Relaxed surfaces of Ga3AlO6 (R-3)

Miller indices refer to the conventional cell with roughly a = 5.0 Å, c = 27.0 Å. A slab's termination, or an adsorbate's site, needn't be the most stable one. Unless it was free, the lattice is the bulk crystal's, which may come from another functional.

A (0001) slab (4 Al, 12 Ga and 24 O atoms), relaxed in r2SCAN+rVV10:
40
Lattice="4.9203 0 0 -2.4601 4.2611 0 0 0 31.0533" pbc="T T F"
Ga 0 0 7.619
O 3.155 0.002 7.763
O 0.884 1.528 7.763
O 3.341 2.732 7.763
Al 2.46 1.42 8.683
Ga 0 2.841 8.931
O 1.714 0.122 9.944
O 3.957 1.423 9.944
O 1.709 2.716 9.944
Ga 0 0 10.803
Ga 2.46 1.42 11.398
O 3.448 0.012 12.23
O 0.746 1.269 12.23
O 3.186 2.98 12.23
Ga 0 2.841 13.043
Al 0 0 13.563
O -0.721 1.498 14.408
O 1.523 2.887 14.408
O -0.802 4.136 14.408
Ga 2.46 1.42 15.218
Ga 0 2.841 15.835
O 3.262 0.125 16.646
O 0.937 1.374 16.646
O 3.181 2.763 16.646
Al 0 0 17.49
Ga 2.46 1.42 18.011
O -0.726 1.281 18.824
O 1.714 2.992 18.824
O -0.988 4.249 18.824
Ga 0 2.841 19.655
Ga 0 0 20.25
O 0.751 1.545 21.11
O -1.497 2.838 21.11
O 0.746 4.139 21.11
Ga 2.46 1.42 22.122
Al 0 2.841 22.37
O -0.881 1.529 23.29
O 1.576 2.733 23.29
O -0.695 4.259 23.29
Ga 0 0 23.434

A (0001) slab (6 Al, 18 Ga and 36 O atoms), relaxed in r2SCAN+rVV10 with the first 22 atoms held:
60
Lattice="4.9203 0 0 -2.4601 4.2611 0 0 0 39.9218" pbc="T T F"
Ga 2.46 1.42 15.215
Ga 0 2.841 15.838
O 3.263 0.123 16.647
O 0.935 1.374 16.647
O 3.182 2.764 16.647
Al 0 0 17.501
Ga 2.46 1.42 18.002
O -0.732 1.275 18.828
O 1.722 2.99 18.828
O -0.99 4.257 18.828
Ga 0 2.841 19.64
Ga 0 0 20.281
O 0.732 1.565 21.094
O -1.47 2.845 21.094
O 0.739 4.112 21.094
Ga 2.46 1.42 21.919
Al 0 2.841 22.421
O 1.738 0.077 23.275
O 3.985 1.467 23.275
O 1.657 2.718 23.275
Ga 0 0 24.083
Ga 2.46 1.42 24.707
Ga 0 0 7.619
O 3.155 0.002 7.763
O 0.884 1.528 7.763
O 3.341 2.732 7.763
Al 2.46 1.42 8.683
Ga 0 2.841 8.931
O 1.714 0.122 9.944
O 3.957 1.423 9.944
O 1.709 2.716 9.944
Ga 0 0 10.803
Ga 2.46 1.42 11.398
O 3.448 0.012 12.23
O 0.746 1.269 12.23
O 3.186 2.98 12.23
Ga 0 2.841 13.043
Al 0 0 13.563
O -0.721 1.498 14.408
O 1.523 2.887 14.408
O -0.802 4.136 14.408
O 0.721 1.342 25.514
O -1.658 2.965 25.514
O 0.937 4.214 25.514
Al 0 2.841 26.359
Ga 0 0 26.879
O -0.746 1.572 27.692
O 1.472 2.829 27.692
O -0.726 4.121 27.692
Ga 2.46 1.42 28.523
Ga 0 2.841 29.119
O 3.211 0.125 29.978
O 0.963 1.418 29.978
O 3.206 2.718 29.978
Ga 0 0 30.991
Al 2.46 1.42 31.239
O 1.579 0.109 32.158
O 4.036 1.313 32.158
O 1.765 2.839 32.158
Ga 0 2.841 32.302
